Relaxed surfaces of SrBiO3 (P21/c)

Miller indices refer to the conventional cell with roughly a = 5.9 Å, b = 6.1 Å, c = 10.4 Å, beta = 125.0°. A slab's termination, or an adsorbate's site, needn't be the most stable one. Unless it was free, the lattice is the bulk crystal's, which may come from another functional.

A (10-1) slab with OH added as an adsorbate (8 Bi, 1 H, 25 O and 8 Sr atoms), relaxed in r2SCAN with the first 28 atoms held:
42
Lattice="6.1284 0 0 0 8.4951 0 0 0 26.8562" pbc="T T F"
O 3.815 4.144 6.824
O 4.05 0.034 7.055
O 0.143 6.448 7.213
Sr 2.751 6.324 7.404
Bi 5.73 4.246 7.521
Sr 2.738 2.091 7.714
Bi 5.896 8.408 7.883
O 0.137 1.998 7.985
O 1.709 8.244 8.709
O 1.942 4.688 9.112
O 5.066 4.563 9.531
O 5.233 8.166 9.812
O 3.39 2.196 10.051
Sr 0.465 6.234 10.608
Sr 5.983 2.138 10.705
Bi 3.194 4.236 10.67
Bi 3.213 8.489 10.719
O 3.03 6.253 11.321
O 1.402 3.771 11.861
O 1.376 0.533 12.092
O 4.441 3.729 12.265
O 4.466 0.491 12.495
O 6.094 6.503 13.035
Bi 0.149 4.268 13.637
Bi 0.13 0.025 13.686
Sr 2.919 2.124 13.652
Sr 3.529 6.523 13.748
O 0.325 2.065 14.305
O 2.085 4.579 14.525
O 2.022 8.261 14.725
O 5.026 8.055 15.226
O 4.845 4.599 15.289
O 3.241 2.257 16.151
Bi 2.933 4.312 16.474
Bi 2.679 0.027 16.734
Sr 5.818 2.232 16.758
O 3.21 6.367 16.758
Sr 5.822 6.296 16.973
O 1.126 4.2 17.345
O 0.771 0.077 17.466
O 4.443 4.1 18.085
H 3.974 4.119 18.927

A (10-1) slab (8 Bi, 24 O and 8 Sr atoms), relaxed in r2SCAN with the first 28 atoms held:
40
Lattice="6.1284 0 0 0 8.4951 0 0 0 26.8562" pbc="T T F"
O 3.815 4.144 6.824
O 4.05 0.034 7.055
O 0.143 6.448 7.213
Sr 2.751 6.324 7.404
Bi 5.73 4.246 7.521
Sr 2.738 2.091 7.714
Bi 5.896 8.408 7.883
O 0.137 1.998 7.985
O 1.709 8.244 8.709
O 1.942 4.688 9.112
O 5.066 4.563 9.531
O 5.233 8.166 9.812
O 3.39 2.196 10.051
Sr 0.465 6.234 10.608
Sr 5.983 2.138 10.705
Bi 3.194 4.236 10.67
Bi 3.213 8.489 10.719
O 3.03 6.253 11.321
O 1.402 3.771 11.861
O 1.376 0.533 12.092
O 4.441 3.729 12.265
O 4.466 0.491 12.495
O 6.094 6.503 13.035
Bi 0.149 4.268 13.637
Bi 0.13 0.025 13.686
Sr 2.919 2.124 13.652
Sr 3.529 6.523 13.748
O 0.325 2.065 14.305
O 2.165 4.594 14.547
O 2 8.189 14.827
O 5.003 8.073 15.246
O 4.77 4.515 15.636
O 3.198 2.261 16.367
Bi 2.833 4.347 16.475
Sr 5.803 2.163 16.641
Bi 2.666 0.014 16.835
Sr 5.817 6.434 16.946
O 3.205 6.31 17.14
O 0.986 4.225 17.302
O 0.751 0.116 17.532

A (10-1) slab (8 Bi, 24 O and 8 Sr atoms), relaxed in HSE06+D4 with the first 28 atoms held:
40
Lattice="6.1284 0 0 0 8.4951 0 0 0 26.8562" pbc="T T F"
O 3.815 4.144 6.824
O 4.05 0.034 7.055
O 0.143 6.448 7.213
Sr 2.751 6.324 7.404
Bi 5.73 4.246 7.521
Sr 2.738 2.091 7.714
Bi 5.896 8.408 7.883
O 0.137 1.998 7.985
O 1.709 8.244 8.709
O 1.942 4.688 9.112
O 5.066 4.563 9.531
O 5.233 8.166 9.812
O 3.39 2.196 10.051
Sr 0.465 6.234 10.608
Sr 5.983 2.138 10.705
Bi 3.194 4.236 10.67
Bi 3.213 8.489 10.719
O 3.03 6.253 11.321
O 1.402 3.771 11.861
O 1.376 0.533 12.092
O 4.441 3.729 12.265
O 4.466 0.491 12.495
O 6.094 6.503 13.035
Bi 0.149 4.268 13.637
Bi 0.13 0.025 13.686
Sr 2.919 2.124 13.652
Sr 3.529 6.523 13.748
O 0.325 2.065 14.305
O 2.177 4.591 14.517
O 1.99 8.193 14.798
O 5.016 8.05 15.214
O 4.762 4.505 15.696
O 3.189 2.289 16.353
Bi 2.824 4.352 16.428
Sr 5.799 2.187 16.627
Bi 2.651 0.012 16.792
Sr 5.798 6.438 16.928
O 3.174 6.302 17.082
O 1.011 4.232 17.275
O 0.747 0.117 17.483

A (10-1) slab with OH added as an adsorbate (8 Bi, 1 H, 25 O and 8 Sr atoms), relaxed in HSE06+D4 with the first 28 atoms held:
42
Lattice="6.1284 0 0 0 8.4951 0 0 0 26.8562" pbc="T T F"
O 3.815 4.144 6.824
O 4.05 0.034 7.055
O 0.143 6.448 7.213
Sr 2.751 6.324 7.404
Bi 5.73 4.246 7.521
Sr 2.738 2.091 7.714
Bi 5.896 8.408 7.883
O 0.137 1.998 7.985
O 1.709 8.244 8.709
O 1.942 4.688 9.112
O 5.066 4.563 9.531
O 5.233 8.166 9.812
O 3.39 2.196 10.051
Sr 0.465 6.234 10.608
Sr 5.983 2.138 10.705
Bi 3.194 4.236 10.67
Bi 3.213 8.489 10.719
O 3.03 6.253 11.321
O 1.402 3.771 11.861
O 1.376 0.533 12.092
O 4.441 3.729 12.265
O 4.466 0.491 12.495
O 6.094 6.503 13.035
Bi 0.149 4.268 13.637
Bi 0.13 0.025 13.686
Sr 2.919 2.124 13.652
Sr 3.529 6.523 13.748
O 0.325 2.065 14.305
O 2.07 4.586 14.51
O 2.011 8.259 14.704
O 5.039 8.044 15.199
O 4.844 4.608 15.251
O 3.253 2.288 16.123
Bi 2.929 4.315 16.43
Bi 2.666 0.014 16.694
Sr 5.814 2.243 16.734
O 3.192 6.356 16.697
Sr 5.81 6.299 16.932
O 1.136 4.204 17.291
O 0.774 0.07 17.426
O 4.422 4.12 18.034
H 3.966 4.106 18.879
